Relaxed structures from a DFT study of interstitial H at the 90° Shockley partial in Ge (Fd-3m)

They can include metastable forms and reference structures, such as a clean host or a free molecule. Learned potentials proposed many of the starting structures, and made any amorphous part.

The defect in the dipole's cell (Ge576H, charge -1), relaxed in r2SCAN:
577
Lattice="19.6782 -19.7375 0.0104 21.9969 19.7375 -0.0297 0 0 16.0607" pbc="T T T"
Ge 20.523 -16.854 0.012
Ge 22.801 -16.018 0.012
Ge 22.704 -13.56 0.009
Ge 15.759 -13.548 0.011
Ge 18.074 -12.726 0.012
Ge 24.981 -12.694 0.007
Ge 11.012 -10.299 0.014
Ge 18.032 -10.259 0.01
Ge 24.95 -10.253 0.004
Ge 20.352 -9.446 0.007
Ge 20.374 -6.984 0.008
Ge 27.265 -6.997 -0.004
Ge 15.732 -6.156 0.002
Ge 22.696 -6.165 0.004
Ge 29.574 -6.196 0.018
Ge 8.613 -6.146 0.005
Ge 29.601 -3.753 0.029
Ge 36.319 -3.785 -0.012
Ge 15.83 -3.687 0.001
Ge 22.792 -3.704 0.004
Ge 3.829 -2.878 0.017
Ge 18.201 -2.877 0.001
Ge 25.121 -2.885 -0.006
Ge 18.515 -0.425 0.007
Ge 1.136 0.415 0.03
Ge 7.679 2.917 -0.006
Ge 21.143 2.87 -0.003
Ge 14.358 3.02 0.015
Ge 30.521 3.589 -0.003
Ge 23.488 3.7 -0.006
Ge 16.659 3.767 0.001
Ge 30.646 6.087 0.022
Ge 16.722 6.203 0.005
Ge 23.607 6.162 -0.005
Ge 33.011 6.929 -0.012
Ge 19.027 7.008 -0.003
Ge 25.95 6.971 -0.003
Ge 25.983 9.442 -0.007
Ge 12.161 9.459 -0.013
Ge 19.047 9.457 0
Ge 14.459 10.26 0.024
Ge 21.351 10.283 -0.009
Ge 28.315 10.262 0.003
Ge 21.315 12.74 -0.01
Ge 28.29 12.739 -0.011
Ge 16.718 13.516 -0.012
Ge 23.62 13.563 -0.014
Ge 23.524 16.024 -0.014
Ge 18.896 16.836 -0.015
Ge 3.5 -0.414 0.08
Ge 7.952 0.448 0.069
Ge 14.431 12.692 0.06
Ge 31.91 -2.973 0.163
Ge 13.924 0.642 0.272
Ge 32.451 -0.622 0.698
Ge 11.605 0.649 1.301
Ge 34.773 -0.602 1.737
Ge 11.046 3.002 1.839
Ge 12.199 -6.082 1.941
Ge 12.233 -3.577 1.871
Ge 24.328 0.406 1.938
Ge 8.721 7.068 1.937
Ge 17.073 -16.85 2.021
Ge 19.363 -16.015 2.024
Ge 19.244 -13.558 2.019
Ge 26.131 -13.527 1.999
Ge 14.559 -12.738 2.023
Ge 21.544 -12.735 2.016
Ge 14.537 -10.255 2.007
Ge 21.501 -10.281 2.012
Ge 28.38 -10.248 1.983
Ge 23.801 -9.452 2.014
Ge 30.692 -9.493 2.003
Ge 9.841 -9.439 2.023
Ge 16.867 -9.432 2.022
Ge 30.682 -7.074 2.012
Ge 16.889 -6.961 2.022
Ge 23.816 -7.007 2.012
Ge 9.846 -6.929 2.009
Ge 19.229 -6.155 2.019
Ge 26.12 -6.2 2.005
Ge 26.189 -3.759 2.005
Ge 5.033 -3.69 2.031
Ge 19.328 -3.692 2.021
Ge 28.489 -2.981 2.043
Ge 35.211 -2.998 2.012
Ge 21.673 -2.87 2.011
Ge 7.355 -2.829 2.041
Ge 14.676 -2.815 1.988
Ge 28.697 -0.546 1.964
Ge 21.959 -0.417 1.99
Ge 17.488 0.425 2.038
Ge 39.377 0.421 1.988
Ge 4.276 2.886 2.014
Ge 17.716 2.882 2.013
Ge 24.641 2.859 1.992
H 32.99 2.936 2.029
Ge 27.034 3.641 1.986
Ge 20.036 3.706 2.009
Ge 34.553 3.679 1.979
Ge 6.518 3.769 1.98
Ge 13.274 3.899 1.996
Ge 27.123 6.124 1.995
Ge 34.236 6.133 1.992
Ge 20.146 6.163 2.005
Ge 13.301 6.304 2.01
Ge 29.483 6.926 2.038
Ge 15.61 7.038 2.013
Ge 22.466 6.994 2.003
Ge 29.507 9.43 2.009
Ge 15.612 9.465 2.026
Ge 22.5 9.456 2.002
Ge 17.904 10.284 2.007
Ge 24.822 10.278 1.999
Ge 17.865 12.728 2.006
Ge 24.796 12.745 1.997
Ge 20.152 13.558 1.999
Ge 27.116 13.579 1.999
Ge 20.052 16.008 1.993
Ge 22.332 16.847 1.992
Ge 22.023 19.31 2.001
Ge 32.968 -6.274 2.105
Ge 15.177 -0.385 2.083
Ge 4.675 0.434 2.087
Ge 31.278 2.623 2.115
Ge 32.949 -3.851 2.167
Ge 7.088 -0.358 2.195
Ge 30.95 0.24 2.416
Ge 11.741 -0.358 3.604
Ge 35.778 0.367 3.831
Ge 11.128 -2.765 3.907
Ge 38.186 -0.435 3.939
Ge 9.892 3.855 3.86
Ge 9.877 6.277 3.921
Ge 20.53 -16.85 4.034
Ge 22.806 -16.011 4.032
Ge 15.752 -13.571 4.026
Ge 22.698 -13.561 4.025
Ge 18.068 -12.741 4.028
Ge 24.984 -12.73 4.018
Ge 11.012 -10.307 4.022
Ge 18.033 -10.274 4.023
Ge 24.941 -10.288 4.017
Ge 20.351 -9.457 4.022
Ge 27.232 -9.471 4
Ge 13.341 -9.424 4.008
Ge 20.376 -6.996 4.02
Ge 27.228 -7.046 4.012
Ge 13.353 -6.923 3.983
Ge 29.538 -6.316 4.018
Ge 22.693 -6.169 4.019
Ge 8.682 -6.059 4.028
Ge 15.714 -6.127 4.028
Ge 29.555 -3.914 4.031
Ge 36.331 -3.764 4.04
Ge 22.789 -3.712 4.016
Ge 15.786 -3.647 4.035
Ge 8.67 -3.537 4.02
Ge 3.8 -2.887 4.029
Ge 18.179 -2.862 4.031
Ge 25.107 -2.894 4.012
Ge 3.48 -0.424 4.035
Ge 25.321 -0.436 3.991
Ge 1.154 0.424 4.011
Ge 20.865 0.415 4.036
Ge 27.632 0.36 3.953
Ge 28.104 2.798 4.049
Ge 35.605 2.844 4.016
Ge 14.295 2.909 3.979
Ge 21.156 2.87 4.014
Ge 7.628 3.016 4.014
Ge 16.605 3.714 4.016
Ge 23.502 3.696 4.005
Ge 37.896 3.701 4.021
Ge 16.7 6.168 4.018
Ge 23.619 6.164 4.006
Ge 33.012 6.92 4.011
Ge 19.009 6.987 4.011
Ge 25.966 6.977 4.003
Ge 12.163 7.074 4.014
Ge 19.037 9.438 4.01
Ge 12.154 9.492 4.022
Ge 26.002 9.457 4.002
Ge 14.466 10.249 4.041
Ge 21.34 10.272 4.01
Ge 28.34 10.294 4.011
Ge 21.306 12.729 4.007
Ge 28.338 12.79 4.002
Ge 16.716 13.53 4.022
Ge 23.609 13.553 4.003
Ge 23.504 16.01 3.999
Ge 18.901 16.851 4
Ge 18.495 -0.409 4.086
Ge 14.034 0.447 4.061
Ge 30.645 6.074 4.065
Ge 14.448 12.67 4.077
Ge 31.786 -3.013 4.19
Ge 30.503 3.576 4.201
Ge 8.053 0.627 4.299
Ge 31.205 -0.672 4.733
Ge 10.362 0.639 5.34
Ge 28.893 -0.659 5.764
Ge 34.892 -0.448 5.947
Ge 39.362 0.411 5.948
Ge 10.926 2.981 5.867
Ge 19.24 -13.564 6.04
Ge 26.129 -13.513 6.04
Ge 14.564 -12.739 6.03
Ge 21.541 -12.74 6.036
Ge 14.531 -10.261 6.013
Ge 21.499 -10.284 6.033
Ge 28.387 -10.26 6.002
Ge 23.8 -9.459 6.025
Ge 30.686 -9.463 6.039
Ge 9.84 -9.447 6.033
Ge 16.864 -9.446 6.028
Ge 16.889 -6.977 6.024
Ge 23.814 -7.012 6.027
Ge 30.678 -7.044 6.049
Ge 9.846 -6.941 6.031
Ge 19.229 -6.168 6.027
Ge 26.118 -6.21 6.021
Ge 12.192 -6.09 6.006
Ge 26.169 -3.776 6.024
Ge 5.016 -3.71 6.025
Ge 19.333 -3.708 6.026
Ge 12.219 -3.587 5.981
Ge 28.471 -3.036 6.014
Ge 21.677 -2.879 6.027
Ge 35.165 -2.917 6.025
Ge 7.318 -2.824 6.018
Ge 21.968 -0.428 6.039
Ge 24.296 0.416 6.021
Ge 4.281 2.898 6.029
Ge 17.701 2.875 6.027
Ge 24.604 2.868 6.032
Ge 13.234 3.744 5.995
Ge 20.031 3.7 6.019
Ge 26.968 3.678 6.032
Ge 34.326 3.666 6.011
Ge 6.529 3.791 6.043
Ge 27.113 6.148 6.019
Ge 34.241 6.141 6.017
Ge 13.27 6.189 6.005
Ge 20.142 6.162 6.019
Ge 8.736 7.046 5.956
Ge 15.575 6.993 6.027
Ge 22.466 6.985 6.015
Ge 29.471 6.957 6.047
Ge 15.594 9.433 6.045
Ge 22.499 9.448 6.014
Ge 29.5 9.446 6.024
Ge 17.895 10.253 6.018
Ge 24.822 10.265 6.012
Ge 17.867 12.695 6.015
Ge 24.79 12.732 6.008
Ge 20.147 13.558 6.013
Ge 27.108 13.561 6.008
Ge 20.057 16.016 6.01
Ge 22.34 16.85 6.008
Ge 22.046 19.316 5.984
Ge 17.076 -16.861 6.056
Ge 19.365 -16.024 6.054
Ge 32.977 -6.268 6.092
Ge 32.949 -3.847 6.146
Ge 14.63 -2.813 6.067
Ge 6.807 -0.386 6.127
Ge 4.504 0.43 6.068
Ge 17.316 0.432 6.095
Ge 31.991 2.794 6.121
Ge 14.892 -0.346 6.201
Ge 32.609 0.384 6.423
Ge 10.23 -0.39 7.617
Ge 10.849 -2.802 7.913
Ge 27.932 0.341 7.86
Ge 36.036 0.383 7.924
Ge 9.897 3.842 7.908
Ge 15.744 -13.565 8.045
Ge 22.706 -13.559 8.042
Ge 18.061 -12.736 8.047
Ge 24.983 -12.693 8.039
Ge 11.011 -10.298 8.044
Ge 18.026 -10.269 8.041
Ge 24.953 -10.251 8.036
Ge 13.347 -9.454 8.023
Ge 20.347 -9.45 8.04
Ge 27.253 -9.434 8.011
Ge 13.376 -6.966 7.999
Ge 20.373 -6.988 8.04
Ge 27.268 -6.995 8.028
Ge 15.729 -6.159 8.033
Ge 22.697 -6.165 8.037
Ge 8.613 -6.146 8.036
Ge 36.318 -3.791 8.011
Ge 8.528 -3.67 8.025
Ge 15.828 -3.689 8.034
Ge 22.797 -3.704 8.038
Ge 3.829 -2.878 8.049
Ge 18.198 -2.879 8.033
Ge 25.128 -2.88 8.029
Ge 18.512 -0.427 8.04
Ge 25.507 -0.435 7.962
Ge 38.341 -0.434 7.986
Ge 20.843 0.418 8.023
Ge 28.204 2.81 7.983
Ge 35.532 2.822 8.026
Ge 7.683 2.917 8.024
Ge 21.136 2.87 8.035
Ge 14.355 3.02 8.044
Ge 23.478 3.702 8.036
Ge 37.839 3.706 8.025
Ge 16.655 3.768 8.03
Ge 30.653 6.084 8.042
Ge 16.721 6.204 8.035
Ge 23.608 6.163 8.027
Ge 9.87 6.263 7.965
Ge 33.002 6.934 8.02
Ge 12.168 7.037 8.008
Ge 19.025 7.011 8.027
Ge 25.953 6.972 8.028
Ge 25.983 9.442 8.025
Ge 12.161 9.457 8.017
Ge 19.046 9.459 8.03
Ge 21.35 10.284 8.022
Ge 28.317 10.259 8.034
Ge 21.314 12.741 8.02
Ge 28.29 12.737 8.021
Ge 16.718 13.512 8.014
Ge 23.619 13.564 8.017
Ge 23.522 16.024 8.017
Ge 18.891 16.837 8.015
Ge 20.535 -16.855 8.057
Ge 22.81 -16.017 8.051
Ge 29.575 -6.195 8.051
Ge 29.605 -3.751 8.061
Ge 3.5 -0.415 8.113
Ge 1.136 0.414 8.064
Ge 7.953 0.449 8.1
Ge 30.623 3.583 8.063
Ge 14.46 10.257 8.054
Ge 14.432 12.688 8.09
Ge 31.915 -2.984 8.187
Ge 13.922 0.643 8.302
Ge 32.475 -0.641 8.71
Ge 11.604 0.65 9.332
Ge 34.787 -0.626 9.756
Ge 12.23 -3.577 9.902
Ge 11.046 3.002 9.869
Ge 19.244 -13.558 10.05
Ge 26.134 -13.526 10.03
Ge 21.545 -12.732 10.046
Ge 14.506 -10.297 10.039
Ge 21.507 -10.275 10.043
Ge 28.382 -10.248 10.014
Ge 30.694 -9.494 10.034
Ge 23.809 -9.44 10.045
Ge 30.684 -7.076 10.042
Ge 23.832 -6.99 10.043
Ge 9.844 -6.929 10.04
Ge 19.218 -6.169 10.049
Ge 26.141 -6.172 10.036
Ge 12.196 -6.082 9.972
Ge 26.229 -3.719 10.037
Ge 35.217 -3.015 10.04
Ge 21.668 -2.876 10.042
Ge 14.671 -2.815 10.018
Ge 28.798 -0.455 9.996
Ge 21.957 -0.421 10.021
Ge 24.328 0.406 9.97
Ge 39.367 0.419 10.019
Ge 4.291 2.885 10.044
Ge 17.707 2.883 10.043
Ge 24.649 2.859 10.022
Ge 34.178 3.532 10.028
Ge 27.049 3.642 10.017
Ge 20.023 3.709 10.04
Ge 6.529 3.77 10.011
Ge 13.273 3.899 10.026
Ge 27.129 6.124 10.025
Ge 34.168 6.053 10.023
Ge 20.144 6.166 10.035
Ge 13.301 6.304 10.04
Ge 15.61 7.038 10.044
Ge 22.465 6.997 10.033
Ge 8.724 7.069 9.968
Ge 29.508 9.425 10.04
Ge 22.498 9.459 10.032
Ge 17.903 10.286 10.038
Ge 24.821 10.28 10.03
Ge 17.863 12.729 10.037
Ge 24.795 12.746 10.028
Ge 20.151 13.558 10.03
Ge 27.116 13.579 10.029
Ge 20.048 16.009 10.022
Ge 22.328 16.847 10.022
Ge 22.017 19.31 10.032
Ge 17.055 -16.854 10.051
Ge 19.352 -16.016 10.055
Ge 14.511 -12.793 10.05
Ge 16.844 -9.462 10.051
Ge 9.84 -9.439 10.054
Ge 16.874 -6.982 10.052
Ge 32.97 -6.277 10.135
Ge 5.033 -3.69 10.061
Ge 19.321 -3.702 10.051
Ge 28.541 -2.916 10.076
Ge 7.355 -2.83 10.072
Ge 15.173 -0.385 10.113
Ge 4.678 0.433 10.118
Ge 17.483 0.426 10.069
Ge 31.709 2.763 10.144
Ge 29.492 6.92 10.066
Ge 15.612 9.465 10.057
Ge 32.951 -3.854 10.196
Ge 7.09 -0.358 10.225
Ge 31.09 0.356 10.446
Ge 11.743 -0.357 11.634
Ge 11.126 -2.763 11.938
Ge 35.757 0.354 11.863
Ge 9.895 3.855 11.893
Ge 20.544 -16.85 12.05
Ge 24.987 -12.727 12.047
Ge 24.945 -10.284 12.046
Ge 27.236 -9.465 12.029
Ge 13.336 -9.428 12.039
Ge 20.375 -6.999 12.049
Ge 27.235 -7.039 12.041
Ge 13.35 -6.924 12.012
Ge 29.544 -6.306 12.045
Ge 22.694 -6.168 12.048
Ge 22.794 -3.711 12.044
Ge 25.115 -2.887 12.039
Ge 25.34 -0.431 12.014
Ge 38.174 -0.436 11.971
Ge 1.154 0.423 12.04
Ge 27.654 0.379 11.973
Ge 35.495 2.826 12.011
Ge 14.293 2.91 12.011
Ge 21.149 2.87 12.036
Ge 7.633 3.015 12.046
Ge 16.602 3.715 12.047
Ge 23.492 3.699 12.023
Ge 37.821 3.686 12.02
Ge 16.699 6.169 12.049
Ge 23.62 6.166 12.033
Ge 9.879 6.277 11.951
Ge 33.002 6.923 12.041
Ge 19.008 6.989 12.041
Ge 25.967 6.978 12.03
Ge 12.164 7.073 12.045
Ge 19.035 9.441 12.041
Ge 26.002 9.458 12.031
Ge 21.339 10.273 12.04
Ge 28.34 10.293 12.04
Ge 21.305 12.73 12.037
Ge 28.338 12.789 12.03
Ge 23.608 13.554 12.033
Ge 23.503 16.01 12.028
Ge 18.897 16.85 12.031
Ge 22.816 -16.008 12.054
Ge 15.736 -13.583 12.051
Ge 22.702 -13.559 12.053
Ge 18.056 -12.75 12.054
Ge 11.009 -10.305 12.055
Ge 18.026 -10.283 12.052
Ge 20.347 -9.46 12.05
Ge 8.681 -6.058 12.058
Ge 15.71 -6.13 12.057
Ge 29.568 -3.901 12.059
Ge 36.328 -3.766 12.076
Ge 15.782 -3.649 12.063
Ge 8.669 -3.538 12.051
Ge 3.8 -2.888 12.058
Ge 18.175 -2.864 12.059
Ge 3.48 -0.425 12.064
Ge 18.491 -0.411 12.114
Ge 14.034 0.449 12.091
Ge 20.86 0.415 12.062
Ge 28.158 2.809 12.062
Ge 30.648 6.078 12.107
Ge 12.156 9.491 12.053
Ge 14.467 10.249 12.073
Ge 14.447 12.671 12.11
Ge 16.716 13.529 12.056
Ge 31.796 -2.999 12.218
Ge 30.607 3.575 12.188
Ge 8.055 0.626 12.329
Ge 31.231 -0.647 12.754
Ge 10.364 0.639 13.37
Ge 28.907 -0.648 13.784
Ge 10.927 2.98 13.9
Ge 17.076 -16.857 14.039
Ge 14.531 -10.26 14.043
Ge 28.388 -10.259 14.031
Ge 26.121 -6.206 14.049
Ge 12.191 -6.088 14.036
Ge 12.218 -3.586 14.009
Ge 28.478 -3.027 14.04
Ge 7.317 -2.825 14.047
Ge 34.889 -0.447 13.992
Ge 24.299 0.416 14.039
Ge 39.358 0.411 13.975
Ge 24.604 2.869 14.036
Ge 13.235 3.744 14.028
Ge 20.031 3.7 14.045
Ge 26.967 3.678 14.03
Ge 27.11 6.149 14.049
Ge 34.242 6.141 14.042
Ge 13.27 6.189 14.037
Ge 20.142 6.161 14.047
Ge 8.737 7.046 13.986
Ge 22.466 6.985 14.043
Ge 22.499 9.447 14.043
Ge 24.821 10.265 14.04
Ge 17.867 12.696 14.049
Ge 24.79 12.732 14.037
Ge 20.147 13.558 14.044
Ge 27.107 13.562 14.036
Ge 20.057 16.015 14.04
Ge 22.34 16.85 14.038
Ge 22.043 19.316 14.012
Ge 19.367 -16.023 14.051
Ge 19.24 -13.564 14.063
Ge 26.129 -13.512 14.069
Ge 14.564 -12.737 14.059
Ge 21.541 -12.739 14.062
Ge 21.5 -10.282 14.06
Ge 23.802 -9.457 14.053
Ge 30.687 -9.462 14.068
Ge 9.84 -9.446 14.065
Ge 16.864 -9.445 14.057
Ge 16.889 -6.977 14.052
Ge 23.816 -7.01 14.056
Ge 30.678 -7.042 14.077
Ge 9.845 -6.94 14.061
Ge 32.975 -6.26 14.123
Ge 19.229 -6.168 14.055
Ge 26.175 -3.771 14.051
Ge 5.016 -3.711 14.054
Ge 19.333 -3.707 14.052
Ge 21.677 -2.878 14.052
Ge 35.166 -2.915 14.065
Ge 14.628 -2.813 14.097
Ge 21.97 -0.427 14.061
Ge 4.505 0.43 14.096
Ge 17.315 0.431 14.124
Ge 4.281 2.898 14.056
Ge 17.701 2.875 14.055
Ge 34.33 3.665 14.064
Ge 6.529 3.791 14.072
Ge 15.576 6.993 14.059
Ge 29.468 6.96 14.082
Ge 15.595 9.433 14.076
Ge 29.499 9.449 14.055
Ge 17.895 10.253 14.051
Ge 32.946 -3.837 14.182
Ge 6.807 -0.386 14.157
Ge 14.891 -0.346 14.23
Ge 31.992 2.801 14.186
Ge 32.607 0.39 14.475
Ge 10.23 -0.39 15.647
Ge 10.85 -2.803 15.943
Ge 27.917 0.326 15.884
Ge 9.894 3.842 15.94
Ge 27.251 -9.435 16.039
Ge 13.377 -6.962 16.027
Ge 25.496 -0.439 15.985
Ge 38.347 -0.436 16.019
Ge 20.848 0.418 16.049
Ge 36.045 0.382 15.964
Ge 28.146 2.8 15.993
Ge 35.654 2.835 16.008
Ge 37.918 3.729 16.023
Ge 9.869 6.264 15.995
Ge 12.167 7.039 16.039
Ge 13.35 -9.449 16.055
Ge 8.527 -3.669 16.055
